Relaxed crystal structures

Sn2Te2Se (Pnma), relaxed in r2SCAN+rVV10:
{"group": "Pnma", "cell": {"a": 9.858, "b": 4.165, "c": 14.801}, "sites": [["Sn", "4c", 0.1553, 0.25, 0.0501], ["Sn", "4c", 0.4723, 0.75, 0.1676], ["Se", "4c", 0.9859, 0.75, 0.1069], ["Te", "4c", 0.3401, 0.75, 0.983], ["Te", "4c", 0.2781, 0.25, 0.2268]]}

Sn2Te2Se (Pnma), relaxed in HSEsol:
{"group": "Pnma", "cell": {"a": 9.688, "b": 4.157, "c": 14.577}, "sites": [["Sn", "4c", 0.1579, 0.25, 0.049], ["Sn", "4c", 0.477, 0.75, 0.1694], ["Se", "4c", 0.9876, 0.75, 0.1066], ["Te", "4c", 0.3436, 0.75, 0.983], ["Te", "4c", 0.2791, 0.25, 0.2262]]}
